Relaxed structures from a DFT study of the reaction O-H* + O-SiH2Cl* → (O)2SiH2* + HCl (later ligand exchange; following O-H* + SiH2Cl2 → O-SiH2Cl* + HCl; the grafted Si is bonded to one O of the surface) on hydroxylated α-Al2O3(0001), with 15.3 bridging OH per nm²

They can include metastable forms and reference structures, such as a clean host or a free molecule. Learned potentials proposed many of the starting structures, and made any amorphous part.

A slab (Al49ClH22O84Si), relaxed in r2SCAN+rVV10 with the first 35 atoms held:
157
Lattice="12.5758 0 0 -6.2879 10.891 0 0 0 22.5" pbc="T T F"
Al 0.001 0 6
Al 8.085 1.556 6
Al 3.594 3.112 6
Al -0.897 4.668 6
Al 7.187 6.224 6
Al 2.696 7.78 6
Al -1.796 9.335 6
O 11.002 0.59 6.137
O 1.299 1.069 6.137
O 3.871 1.453 6.137
O 6.511 2.146 6.137
O 9.383 2.625 6.137
O -0.621 3.009 6.137
O 2.019 3.702 6.137
O 4.892 4.181 6.137
O 7.464 4.565 6.137
O -2.472 5.258 6.137
O 0.401 5.737 6.137
O 2.972 6.121 6.137
O 5.612 6.814 6.137
O -4.091 7.293 6.137
O -1.519 7.677 6.137
O 1.121 8.369 6.137
O 3.994 8.848 6.137
O 6.565 9.233 6.137
O -3.37 9.925 6.137
O -0.498 10.404 6.137
O 2.074 10.789 6.137
Al 5.391 1.038 7.002
Al 0.899 2.594 7.002
Al 8.984 4.149 7.002
Al 4.492 5.705 7.002
Al 0.001 7.261 7.002
Al -4.491 8.817 7.002
Al 3.594 10.373 7.002
Al 2.695 0.519 7.279
Al 10.78 2.075 7.28
Al 6.289 3.631 7.28
Al 1.798 5.187 7.281
Al -2.694 6.742 7.281
Al 5.391 8.299 7.281
Al 0.899 9.855 7.28
O 4.277 0.065 8.278
O 6.79 0.559 8.278
O 9.598 0.933 8.278
O -0.215 1.622 8.279
O 2.298 2.115 8.275
O 5.107 2.488 8.278
O 7.869 3.177 8.28
O 10.381 3.671 8.277
O 0.616 4.047 8.28
O 3.376 4.735 8.283
O 5.89 5.226 8.274
O 8.7 5.6 8.278
O -1.111 6.288 8.284
O 1.4 6.783 8.281
O 4.204 7.154 8.284
O 6.971 7.845 8.277
O -3.091 8.338 8.276
O -0.281 8.711 8.28
O 2.476 9.402 8.28
O 4.992 9.895 8.277
O -4.775 10.269 8.277
Al 3.596 3.109 9.149
Al 7.185 6.222 9.149
Al -1.794 9.334 9.147
Al 0.002 0 9.151
Al 8.087 1.556 9.152
Al -0.897 4.663 9.151
Al 2.694 7.783 9.152
Al 5.39 1.038 9.61
Al 0.897 2.593 9.61
Al 8.981 4.151 9.611
Al 4.487 5.706 9.616
Al 0 7.261 9.613
Al -4.495 8.819 9.608
Al 3.593 10.375 9.611
O 8.362 0.12 10.464
O 11.187 0.481 10.465
O 1.112 0.966 10.465
O 3.872 1.673 10.462
O 6.697 2.032 10.468
O 9.199 2.522 10.466
O -0.624 3.237 10.456
O 2.21 3.584 10.46
O 4.709 4.074 10.463
O 7.463 4.788 10.462
O -2.285 5.148 10.466
O 0.226 5.642 10.486
O 2.952 6.34 10.484
O 5.802 6.701 10.455
O 8.298 7.188 10.46
O -1.522 7.898 10.463
O 1.305 8.253 10.48
O 3.806 8.742 10.456
O 6.564 9.459 10.459
O -3.187 9.815 10.462
O -0.682 10.299 10.463
Al 2.694 0.518 11.387
Al 10.783 2.079 11.386
Al 6.293 3.629 11.389
Al 1.811 5.163 11.396
Al -2.706 6.741 11.38
Al 5.4 8.3 11.385
Al 0.903 9.854 11.386
Al 12.552 0.02 11.725
Al 8.066 1.576 11.724
Al 3.582 3.123 11.718
Al -0.916 4.697 11.722
Al 7.16 6.244 11.72
Al 2.695 7.799 11.721
Al -1.823 9.359 11.712
O 0.632 4.218 12.538
O 4.246 7.323 12.516
O 6.943 0.437 12.61
H 4.819 0.603 12.649
O 9.608 1.108 12.569
O -0.42 1.547 12.623
O 2.446 2.001 12.606
H 0.342 2.151 12.633
O 5.118 2.65 12.568
O 7.663 3.097 12.627
O -2.035 3.567 12.612
O 3.17 4.64 12.619
O 6.035 5.112 12.604
O 8.704 5.767 12.564
O -1.32 6.227 12.624
H -0.634 6.912 12.576
O 6.771 7.769 12.619
O -2.949 8.227 12.599
H 7.526 8.381 12.645
O -0.283 8.876 12.564
O 2.273 9.312 12.631
O 5.132 9.784 12.596
O -4.768 10.437 12.563
O -2.218 10.875 12.625
H 8.413 3.714 12.653
H 3.912 5.266 12.661
O 1.617 6.696 12.743
H 3.032 9.92 12.672
H 7.333 0.16 13.443
H 2.828 1.721 13.44
H -1.647 3.278 13.441
H 6.408 4.844 13.447
H -2.579 7.956 13.442
H 5.463 9.492 13.448
H 9.772 1.359 13.477
H 5.279 2.91 13.475
H 0.843 4.333 13.465
H 8.866 6.022 13.472
H 4.4 7.434 13.454
H -0.157 9.171 13.466
H -4.601 10.673 13.475
Si 1.445 6.707 14.34
H 0.523 7.753 14.826
H 0.987 5.399 14.864
Cl 3.184 7.057 15.434

A slab (Al49ClH22O84Si), relaxed in r2SCAN+rVV10 with the first 35 atoms held:
157
Lattice="12.5758 0 0 -6.2879 10.891 0 0 0 22.5" pbc="T T F"
Al 0.001 0 6
Al 8.085 1.556 6
Al 3.594 3.112 6
Al -0.897 4.668 6
Al 7.187 6.224 6
Al 2.696 7.78 6
Al -1.796 9.335 6
O 11.002 0.59 6.137
O 1.299 1.069 6.137
O 3.871 1.453 6.137
O 6.511 2.146 6.137
O 9.383 2.625 6.137
O -0.621 3.009 6.137
O 2.019 3.702 6.137
O 4.892 4.181 6.137
O 7.464 4.565 6.137
O -2.472 5.258 6.137
O 0.401 5.737 6.137
O 2.972 6.121 6.137
O 5.612 6.814 6.137
O -4.091 7.293 6.137
O -1.519 7.677 6.137
O 1.121 8.369 6.137
O 3.994 8.848 6.137
O 6.565 9.233 6.137
O -3.37 9.925 6.137
O -0.498 10.404 6.137
O 2.074 10.789 6.137
Al 5.391 1.038 7.002
Al 0.899 2.594 7.002
Al 8.984 4.149 7.002
Al 4.492 5.705 7.002
Al 0.001 7.261 7.002
Al -4.491 8.817 7.002
Al 3.594 10.373 7.002
Al 2.695 0.519 7.28
Al 10.78 2.075 7.281
Al 6.289 3.631 7.281
Al 1.797 5.186 7.281
Al -2.694 6.742 7.281
Al 5.391 8.299 7.281
Al 0.899 9.855 7.28
O 4.277 0.065 8.278
O 6.79 0.559 8.278
O 9.597 0.932 8.279
O -0.216 1.622 8.279
O 2.298 2.115 8.275
O 5.107 2.488 8.278
O 7.869 3.177 8.28
O 10.381 3.671 8.276
O 0.615 4.047 8.279
O 3.376 4.736 8.284
O 5.89 5.227 8.275
O 8.7 5.601 8.278
O -1.111 6.288 8.283
O 1.4 6.783 8.281
O 4.204 7.154 8.285
O 6.97 7.845 8.278
O -3.091 8.338 8.276
O -0.28 8.711 8.279
O 2.477 9.402 8.28
O 4.992 9.894 8.278
O -4.775 10.268 8.277
Al 3.594 3.109 9.149
Al 7.186 6.221 9.149
Al 2.693 7.783 9.147
Al -1.794 9.334 9.146
Al 0.002 0.001 9.151
Al 8.086 1.556 9.152
Al -0.897 4.664 9.152
Al 5.389 1.038 9.61
Al 0.897 2.595 9.611
Al 8.982 4.15 9.611
Al 4.486 5.704 9.615
Al -0.001 7.261 9.614
Al -4.493 8.818 9.608
Al 3.593 10.376 9.612
O 8.363 0.117 10.468
O 11.187 0.48 10.466
O 1.112 0.965 10.463
O 3.871 1.674 10.461
O 6.698 2.03 10.468
O 9.199 2.52 10.466
O -0.625 3.236 10.455
O 2.21 3.585 10.459
O 4.711 4.073 10.461
O 7.463 4.787 10.462
O -2.284 5.148 10.464
O 0.226 5.644 10.484
O 2.953 6.341 10.489
O 5.799 6.7 10.459
O 8.297 7.188 10.461
O -1.522 7.9 10.46
O 1.305 8.255 10.48
O 3.807 8.741 10.46
O 6.565 9.458 10.459
O -3.188 9.816 10.462
O -0.682 10.299 10.462
Al 2.694 0.52 11.388
Al 10.785 2.079 11.389
Al 6.293 3.628 11.388
Al 1.805 5.161 11.408
Al -2.702 6.741 11.381
Al 5.403 8.301 11.381
Al 0.899 9.853 11.387
Al 12.553 0.023 11.723
Al 8.068 1.575 11.725
Al 3.581 3.125 11.717
Al -0.915 4.696 11.725
Al 7.163 6.242 11.721
Al 2.695 7.793 11.71
Al -1.827 9.359 11.711
O 0.63 4.224 12.539
O 4.244 7.32 12.529
O 6.946 0.436 12.611
H 4.814 0.607 12.649
O 9.609 1.103 12.571
O -0.42 1.547 12.622
O 2.443 2.004 12.6
H 0.337 2.157 12.639
O 5.118 2.65 12.566
O 7.665 3.096 12.627
O -2.038 3.564 12.61
O 3.178 4.646 12.611
O 6.04 5.109 12.608
H 3.922 5.268 12.646
O 8.705 5.766 12.562
O -1.328 6.223 12.621
H -0.62 6.885 12.605
O 6.77 7.767 12.621
O -2.951 8.227 12.599
H 7.528 8.376 12.646
O -0.287 8.882 12.563
O 2.275 9.299 12.642
O 5.137 9.781 12.601
O -4.769 10.438 12.564
O -2.22 10.876 12.624
H 8.418 3.711 12.65
H 3.031 9.911 12.682
O 1.603 6.703 12.752
H 7.329 0.166 13.449
H 2.806 1.741 13.449
H -1.655 3.295 13.448
H 6.431 4.827 13.438
H -2.578 7.952 13.439
H 5.509 9.491 13.438
H 9.777 1.364 13.476
H 5.274 2.911 13.473
H 0.824 4.354 13.471
H 8.88 6.009 13.471
H 4.421 7.485 13.454
H -0.174 9.184 13.465
H -4.6 10.681 13.474
Si 1.626 6.945 14.345
H 0.604 7.9 14.819
H 2.949 7.332 14.878
Cl 1.16 5.23 15.447

A slab (Al49ClH22O84Si), relaxed in r2SCAN+rVV10 with the first 35 atoms held:
157
Lattice="12.5758 0 0 -6.2879 10.891 0 0 0 22.5" pbc="T T F"
Al 0.001 0 6
Al 8.085 1.556 6
Al 3.594 3.112 6
Al -0.897 4.668 6
Al 7.187 6.224 6
Al 2.696 7.78 6
Al -1.796 9.335 6
O 11.002 0.59 6.137
O 1.299 1.069 6.137
O 3.871 1.453 6.137
O 6.511 2.146 6.137
O 9.383 2.625 6.137
O -0.621 3.009 6.137
O 2.019 3.702 6.137
O 4.892 4.181 6.137
O 7.464 4.565 6.137
O -2.472 5.258 6.137
O 0.401 5.737 6.137
O 2.972 6.121 6.137
O 5.612 6.814 6.137
O -4.091 7.293 6.137
O -1.519 7.677 6.137
O 1.121 8.369 6.137
O 3.994 8.848 6.137
O 6.565 9.233 6.137
O -3.37 9.925 6.137
O -0.498 10.404 6.137
O 2.074 10.788 6.137
Al 5.39 1.038 7.002
Al 0.899 2.594 7.002
Al 8.984 4.149 7.002
Al 4.492 5.705 7.002
Al 0.001 7.261 7.002
Al -4.49 8.817 7.002
Al 3.594 10.373 7.002
Al 2.695 0.52 7.282
Al 10.78 2.073 7.281
Al 6.289 3.63 7.28
Al 1.799 5.187 7.282
Al -2.695 6.742 7.279
Al 5.39 8.3 7.282
Al 0.901 9.855 7.28
O 4.28 0.065 8.284
O 6.789 0.557 8.279
O 9.598 0.933 8.276
O -0.213 1.624 8.281
O 2.298 2.121 8.284
O 5.108 2.489 8.281
O 7.867 3.175 8.28
O 10.379 3.67 8.274
O 0.617 4.048 8.284
O 3.375 4.73 8.284
O 5.887 5.223 8.277
O 8.695 5.598 8.275
O -1.115 6.289 8.278
O 1.4 6.781 8.281
O 4.204 7.151 8.281
O 6.971 7.848 8.274
O -3.088 8.339 8.276
O -0.282 8.71 8.282
O 2.477 9.4 8.278
O 4.995 9.898 8.275
O -4.77 10.272 8.277
Al -0.904 4.665 9.142
Al 7.183 6.224 9.145
Al -1.794 9.333 9.149
Al 0.006 0.004 9.157
Al 8.087 1.552 9.152
Al 3.599 3.109 9.154
Al 2.696 7.781 9.158
Al 5.392 1.034 9.617
Al 0.897 2.597 9.619
Al 8.968 4.145 9.608
Al 4.489 5.704 9.614
Al 0.002 7.264 9.605
Al -4.489 8.824 9.605
Al 3.6 10.375 9.61
O 8.302 7.185 10.443
O 3.816 8.74 10.445
O 8.367 0.12 10.458
O 11.191 0.484 10.465
O 1.118 0.972 10.473
O 3.866 1.674 10.461
O 6.694 2.031 10.469
O 9.192 2.519 10.463
O -0.63 3.239 10.458
O 2.2 3.601 10.499
O 4.691 4.079 10.482
O 7.453 4.787 10.463
O -2.3 5.147 10.454
O 0.199 5.644 10.471
O 2.968 6.317 10.481
O 5.805 6.704 10.453
O -1.516 7.892 10.472
O 1.313 8.239 10.478
O 6.576 9.47 10.453
O -3.175 9.814 10.462
O -0.666 10.286 10.477
Al 2.703 0.513 11.399
Al 10.774 2.071 11.387
Al 6.284 3.635 11.4
Al 1.761 5.192 11.388
Al -2.723 6.736 11.371
Al 5.419 8.321 11.387
Al 0.94 9.836 11.374
Al -0.017 0.029 11.738
Al 8.053 1.576 11.725
Al 3.578 3.123 11.728
Al -0.952 4.69 11.704
Al 7.169 6.253 11.71
Al 2.767 7.771 11.734
Al -1.803 9.347 11.712
O 5.123 2.655 12.548
O 6.948 0.407 12.612
O 9.596 1.104 12.566
O -0.429 1.554 12.627
O 2.462 1.988 12.619
O 7.648 3.101 12.625
O 10.509 3.56 12.6
O 0.571 4.247 12.571
O 6.012 5.152 12.602
O 8.691 5.758 12.552
O -1.379 6.2 12.634
H -0.774 6.95 12.649
O 4.305 7.39 12.567
O 6.811 7.788 12.588
O -2.953 8.23 12.58
H 7.569 8.394 12.61
O -0.26 8.808 12.609
O 2.293 9.293 12.604
O 5.128 9.793 12.577
O -4.759 10.442 12.567
O -2.194 10.857 12.628
H 4.835 0.594 12.654
H 0.32 2.173 12.663
H 8.405 3.71 12.657
O 3.146 4.621 12.706
H 4.603 6.474 12.652
O 1.687 6.634 12.687
H 3.052 9.9 12.662
H 0.905 7.152 12.904
H 7.364 0.148 13.439
H -1.678 3.285 13.433
H 5.372 9.421 13.428
H 9.774 1.34 13.476
H 2.832 1.734 13.469
H 5.265 2.836 13.479
H 0.651 4.578 13.47
H 6.335 4.894 13.469
H 8.869 5.989 13.463
H -2.669 7.983 13.462
H -0.156 9.211 13.475
H -4.604 10.672 13.483
Si 3.023 5.018 14.266
H 3.712 6.239 14.689
H 1.664 4.927 14.85
Cl 4.013 3.513 15.379

A slab (Al49ClH22O84Si), relaxed in r2SCAN+rVV10 with the first 35 atoms held:
157
Lattice="12.5758 0 0 -6.2879 10.891 0 0 0 22.5" pbc="T T F"
Al 0.001 0 6
Al 8.085 1.556 6
Al 3.594 3.112 6
Al -0.897 4.668 6
Al 7.187 6.224 6
Al 2.696 7.78 6
Al -1.796 9.335 6
O 11.002 0.59 6.137
O 1.299 1.069 6.137
O 3.871 1.453 6.137
O 6.511 2.146 6.137
O 9.383 2.625 6.137
O -0.621 3.009 6.137
O 2.019 3.702 6.137
O 4.892 4.181 6.137
O 7.464 4.565 6.137
O -2.472 5.258 6.137
O 0.401 5.737 6.137
O 2.972 6.121 6.137
O 5.612 6.814 6.137
O -4.091 7.293 6.137
O -1.519 7.677 6.137
O 1.121 8.369 6.137
O 3.994 8.848 6.137
O 6.565 9.233 6.137
O -3.37 9.925 6.137
O -0.498 10.404 6.137
O 2.074 10.789 6.137
Al 5.391 1.038 7.002
Al 0.899 2.594 7.002
Al 8.984 4.149 7.002
Al 4.492 5.705 7.002
Al 0.001 7.261 7.002
Al -4.491 8.817 7.002
Al 3.594 10.373 7.002
Al 2.696 0.519 7.28
Al 10.78 2.075 7.28
Al 6.289 3.631 7.281
Al 1.797 5.187 7.281
Al -2.694 6.742 7.281
Al 5.391 8.299 7.281
Al 0.899 9.855 7.28
O 4.276 0.065 8.279
O 6.79 0.56 8.277
O 9.598 0.933 8.279
O -0.215 1.622 8.279
O 2.298 2.116 8.276
O 5.107 2.489 8.278
O 7.869 3.177 8.28
O 10.381 3.671 8.275
O 0.616 4.047 8.28
O 3.376 4.736 8.285
O 5.889 5.226 8.276
O 8.7 5.601 8.278
O -1.111 6.287 8.282
O 1.401 6.782 8.281
O 4.204 7.154 8.285
O 6.97 7.845 8.278
O -3.092 8.339 8.276
O -0.281 8.711 8.279
O 2.477 9.402 8.279
O 4.992 9.895 8.276
O -4.774 10.269 8.277
Al 0.002 -0.001 9.15
Al 3.596 3.109 9.149
Al -0.898 4.664 9.149
Al 7.186 6.222 9.15
Al -1.794 9.333 9.15
Al 8.086 1.555 9.153
Al 2.692 7.784 9.15
Al 5.39 1.036 9.612
Al 0.896 2.593 9.61
Al 8.98 4.15 9.611
Al 4.488 5.706 9.614
Al -0.002 7.263 9.613
Al -4.491 8.819 9.609
Al 3.591 10.376 9.611
O 8.361 0.12 10.464
O 11.188 0.48 10.465
O 1.114 0.966 10.465
O 3.871 1.676 10.463
O 6.696 2.033 10.468
O 9.198 2.521 10.466
O -0.625 3.236 10.454
O 2.21 3.586 10.463
O 4.707 4.077 10.468
O 7.463 4.788 10.463
O -2.285 5.147 10.464
O 0.225 5.641 10.482
O 2.957 6.341 10.49
O 5.8 6.701 10.459
O 8.297 7.188 10.462
O -1.526 7.897 10.456
O 1.31 8.252 10.474
O 3.809 8.742 10.458
O 6.566 9.459 10.458
O -3.186 9.814 10.464
O -0.683 10.297 10.461
Al 2.698 0.517 11.386
Al 10.782 2.077 11.386
Al 6.294 3.629 11.388
Al 1.804 5.166 11.387
Al -2.7 6.742 11.383
Al 5.402 8.303 11.378
Al 0.9 9.853 11.391
Al 12.555 0.022 11.722
Al 8.065 1.573 11.728
Al 3.579 3.124 11.721
Al -0.92 4.694 11.72
Al 7.164 6.244 11.721
Al 2.69 7.804 11.72
Al -1.819 9.356 11.72
O 0.631 4.216 12.531
O 4.243 7.326 12.531
O -0.274 8.872 12.538
O 6.936 0.44 12.604
H 4.827 0.594 12.65
O 9.609 1.103 12.566
O -0.419 1.546 12.623
O 2.447 2.004 12.611
H 0.341 2.151 12.632
O 5.117 2.655 12.568
O 7.663 3.097 12.628
O -2.039 3.562 12.608
O 3.175 4.653 12.626
O 6.037 5.113 12.608
H 3.934 5.262 12.634
O 8.705 5.766 12.564
O -1.323 6.217 12.621
H -0.617 6.882 12.611
O 6.769 7.769 12.621
O -2.943 8.224 12.606
H 7.526 8.379 12.647
O 2.279 9.316 12.627
O 5.139 9.783 12.599
O -4.766 10.437 12.563
O -2.219 10.877 12.623
H 8.415 3.713 12.651
O 1.602 6.697 12.743
H 3.03 9.933 12.66
H 2.838 1.713 13.439
H -1.661 3.28 13.444
H 6.424 4.833 13.441
H -2.565 7.954 13.447
H 5.504 9.498 13.44
H 7.279 0.152 13.453
H 9.775 1.343 13.478
H 5.288 2.899 13.477
H 0.828 4.317 13.463
H 8.879 6.017 13.471
H 4.434 7.495 13.452
H -0.098 9.013 13.471
H -4.595 10.673 13.474
Si 1.764 6.53 14.336
H 1.293 5.224 14.85
H 3.115 6.8 14.864
Cl 0.558 7.863 15.403

A slab (Al49H21O84Si), relaxed in r2SCAN+rVV10 with the first 35 atoms held:
155
Lattice="12.5758 0 0 -6.2879 10.891 0 0 0 22.5" pbc="T T F"
Al 0.001 0 6
Al 8.085 1.556 6
Al 3.594 3.112 6
Al -0.897 4.668 6
Al 7.187 6.224 6
Al 2.696 7.78 6
Al -1.796 9.335 6
O 11.002 0.59 6.137
O 1.299 1.069 6.137
O 3.871 1.453 6.137
O 6.511 2.146 6.137
O 9.383 2.625 6.137
O -0.621 3.009 6.137
O 2.019 3.702 6.137
O 4.892 4.181 6.137
O 7.464 4.565 6.137
O -2.472 5.258 6.137
O 0.401 5.737 6.137
O 2.972 6.121 6.137
O 5.612 6.814 6.137
O -4.091 7.293 6.137
O -1.519 7.677 6.137
O 1.121 8.369 6.137
O 3.994 8.848 6.137
O 6.565 9.233 6.137
O -3.37 9.925 6.137
O -0.498 10.404 6.137
O 2.074 10.789 6.137
Al 5.391 1.038 7.002
Al 0.899 2.594 7.002
Al 8.984 4.149 7.002
Al 4.492 5.705 7.002
Al 0.001 7.261 7.002
Al -4.491 8.817 7.002
Al 3.594 10.373 7.002
Al 2.695 0.521 7.282
Al 10.779 2.074 7.279
Al 6.289 3.63 7.282
Al 1.799 5.186 7.28
Al -2.696 6.742 7.279
Al 5.391 8.299 7.281
Al 0.9 9.856 7.281
O 4.276 0.068 8.283
O 6.79 0.558 8.276
O 9.599 0.929 8.276
O -0.215 1.622 8.277
O 2.298 2.119 8.283
O 5.108 2.49 8.281
O 7.869 3.174 8.278
O 10.379 3.671 8.27
O 0.616 4.05 8.281
O 3.376 4.732 8.286
O 5.888 5.223 8.277
O 8.697 5.601 8.277
O -1.116 6.292 8.28
O 1.4 6.783 8.283
O 4.204 7.153 8.28
O 6.973 7.845 8.274
O -3.089 8.341 8.279
O -0.282 8.711 8.285
O 2.476 9.397 8.282
O 4.994 9.892 8.276
O -4.772 10.269 8.277
Al -0.906 4.663 9.14
Al 0.004 0 9.154
Al 8.087 1.551 9.152
Al 3.601 3.107 9.163
Al 7.186 6.223 9.151
Al 2.698 7.78 9.154
Al -1.796 9.341 9.151
Al 5.393 1.041 9.617
Al 0.892 2.592 9.61
Al 8.972 4.142 9.611
Al 4.493 5.698 9.61
Al -0.009 7.274 9.607
Al -4.484 8.82 9.605
Al 3.597 10.372 9.612
O -0.634 3.241 10.442
O 5.799 6.705 10.444
O 8.366 0.112 10.461
O 11.196 0.467 10.463
O 1.115 0.968 10.461
O 3.877 1.687 10.47
O 6.697 2.029 10.468
O 9.204 2.511 10.455
O 2.207 3.597 10.477
O 4.688 4.079 10.486
O 7.457 4.778 10.459
O -2.296 5.152 10.456
O 0.201 5.65 10.463
O 2.966 6.33 10.48
O 8.295 7.189 10.463
O -1.529 7.906 10.472
O 1.309 8.234 10.493
O 3.811 8.736 10.46
O 6.578 9.453 10.455
O -3.183 9.821 10.473
O -0.669 10.292 10.461
Al 1.761 5.173 11.31
Al 2.703 0.546 11.399
Al 10.79 2.064 11.379
Al 6.288 3.619 11.42
Al -2.711 6.749 11.377
Al 5.42 8.304 11.357
Al 0.918 9.845 11.395
Al 0.011 0.013 11.735
Al 8.072 1.571 11.721
Al -0.959 4.698 11.709
Al 7.15 6.191 11.725
Al 2.697 7.784 11.736
Al -1.795 9.375 11.714
Al 3.584 3.139 11.761
O 0.585 4.232 12.517
O 8.711 5.777 12.541
O 4.28 7.333 12.545
O 6.948 0.427 12.6
O 9.616 1.086 12.558
O -0.419 1.548 12.603
O 2.427 2.026 12.585
H 0.351 2.14 12.631
O 5.115 2.658 12.599
O 7.664 3.081 12.612
O 10.519 3.554 12.603
O 6.049 5.082 12.611
H 5.155 5.447 12.642
O -1.346 6.233 12.616
O 6.77 7.728 12.618
H 7.618 8.187 12.621
O -2.993 8.285 12.616
O -0.271 8.85 12.573
O 2.289 9.304 12.629
O 5.178 9.767 12.607
O -4.739 10.563 12.628
O -2.194 10.889 12.61
H 4.83 0.63 12.667
H 8.399 3.71 12.674
O 3.187 4.631 12.723
H -0.61 6.865 12.655
H 3.032 9.931 12.657
O 1.726 6.603 12.767
H -4.323 9.745 12.91
H 2.655 1.662 13.442
H -1.668 3.267 13.432
H 4.445 7.654 13.432
H 5.584 9.509 13.439
H 7.307 0.179 13.455
H 9.789 1.33 13.467
H 5.336 3.026 13.458
H 0.671 4.363 13.465
H 8.851 5.885 13.48
H -2.637 7.981 13.455
H -0.103 9.111 13.478
Si 2.576 5.664 13.807
H 3.549 6.323 14.705
H 1.635 4.987 14.755

A slab (Al49H21O84Si), relaxed in r2SCAN+rVV10 with the first 35 atoms held:
155
Lattice="12.5758 0 0 -6.2879 10.891 0 0 0 22.5" pbc="T T F"
Al 0.001 0 6
Al 8.085 1.556 6
Al 3.594 3.112 6
Al -0.897 4.668 6
Al 7.187 6.224 6
Al 2.696 7.78 6
Al -1.796 9.335 6
O 11.002 0.59 6.137
O 1.299 1.069 6.137
O 3.871 1.453 6.137
O 6.511 2.146 6.137
O 9.383 2.625 6.137
O -0.621 3.009 6.137
O 2.019 3.702 6.137
O 4.892 4.181 6.137
O 7.464 4.565 6.137
O -2.472 5.258 6.137
O 0.401 5.737 6.137
O 2.972 6.121 6.137
O 5.612 6.814 6.137
O -4.091 7.293 6.137
O -1.519 7.677 6.137
O 1.121 8.369 6.137
O 3.994 8.848 6.137
O 6.565 9.233 6.137
O -3.37 9.925 6.137
O -0.498 10.404 6.137
O 2.074 10.788 6.137
Al 5.39 1.038 7.002
Al 0.899 2.594 7.002
Al 8.984 4.149 7.002
Al 4.492 5.705 7.002
Al 0.001 7.261 7.002
Al -4.49 8.817 7.002
Al 3.594 10.373 7.002
Al 2.696 0.519 7.282
Al 10.778 2.074 7.279
Al 6.289 3.631 7.282
Al 1.799 5.187 7.28
Al -2.696 6.742 7.28
Al 5.392 8.298 7.281
Al 0.899 9.856 7.281
O 4.277 0.068 8.284
O 6.789 0.559 8.278
O 9.597 0.931 8.277
O -0.214 1.62 8.277
O 2.298 2.118 8.284
O 5.107 2.49 8.282
O 7.867 3.176 8.278
O 10.379 3.67 8.27
O 0.616 4.047 8.282
O 3.374 4.732 8.286
O 5.888 5.224 8.279
O 8.698 5.6 8.276
O -1.114 6.29 8.277
O 1.401 6.783 8.283
O 4.203 7.153 8.28
O 6.973 7.846 8.276
O -3.088 8.341 8.277
O -0.28 8.712 8.284
O 2.475 9.399 8.282
O 4.992 9.893 8.276
O -4.771 10.271 8.275
Al -0.907 4.663 9.138
Al -6.284 10.888 9.146
Al 8.084 1.555 9.153
Al 3.602 3.108 9.16
Al 7.188 6.224 9.156
Al 2.697 7.781 9.154
Al -1.794 9.337 9.156
Al 5.393 1.038 9.62
Al 0.892 2.589 9.608
Al 8.97 4.148 9.612
Al 4.496 5.702 9.611
Al -0.007 7.271 9.606
Al -4.484 8.817 9.608
Al 3.59 10.374 9.61
O -0.634 3.234 10.444
O 5.8 6.714 10.444
O 6.573 9.466 10.448
O 8.36 0.116 10.463
O 11.189 0.477 10.462
O 1.117 0.969 10.466
O 3.874 1.68 10.476
O 6.691 2.035 10.471
O 9.197 2.515 10.456
O 2.206 3.588 10.48
O 4.685 4.08 10.484
O 7.459 4.788 10.46
O -2.292 5.149 10.457
O 0.207 5.644 10.459
O 2.967 6.329 10.481
O 8.302 7.188 10.46
O -1.521 7.9 10.464
O 1.31 8.234 10.492
O 3.808 8.739 10.458
O -3.18 9.815 10.468
O -0.676 10.293 10.471
Al 1.765 5.169 11.308
Al 2.703 0.516 11.391
Al 10.775 2.07 11.381
Al 6.288 3.64 11.42
Al -2.701 6.747 11.391
Al 5.416 8.31 11.354
Al 0.912 9.846 11.397
Al -0.017 0.028 11.718
Al 8.059 1.58 11.723
Al -0.952 4.687 11.705
Al 7.169 6.231 11.735
Al 2.692 7.785 11.736
Al -1.806 9.353 11.728
Al 3.581 3.131 11.751
O 0.592 4.21 12.515
O 4.276 7.333 12.543
O 6.94 0.432 12.603
O 9.604 1.094 12.561
O -0.424 1.548 12.619
O 2.449 1.991 12.618
H 0.33 2.16 12.633
O 5.111 2.674 12.607
O 7.656 3.092 12.614
O 10.519 3.552 12.599
O 6.054 5.111 12.608
H 5.162 5.484 12.631
O 8.715 5.762 12.55
O -1.321 6.207 12.621
O 6.779 7.777 12.602
O -2.943 8.227 12.604
H 7.543 8.377 12.628
O -0.262 8.851 12.57
O 2.287 9.305 12.631
O 5.151 9.781 12.598
O -4.766 10.437 12.562
O -2.21 10.872 12.632
H 4.827 0.601 12.671
H 8.382 3.732 12.68
O 3.181 4.62 12.72
H -0.591 6.845 12.657
H 3.034 9.927 12.657
O 1.725 6.596 12.766
H 2.849 1.702 13.442
H -1.678 3.274 13.435
H 4.445 7.65 13.431
H -2.589 7.939 13.449
H 5.563 9.492 13.417
H 7.304 0.181 13.455
H 9.769 1.349 13.468
H 5.331 3.067 13.455
H 0.665 4.372 13.46
H 8.839 5.941 13.481
H -0.09 9.096 13.479
H -4.599 10.682 13.472
Si 2.577 5.656 13.803
H 3.554 6.312 14.701
H 1.635 4.983 14.755
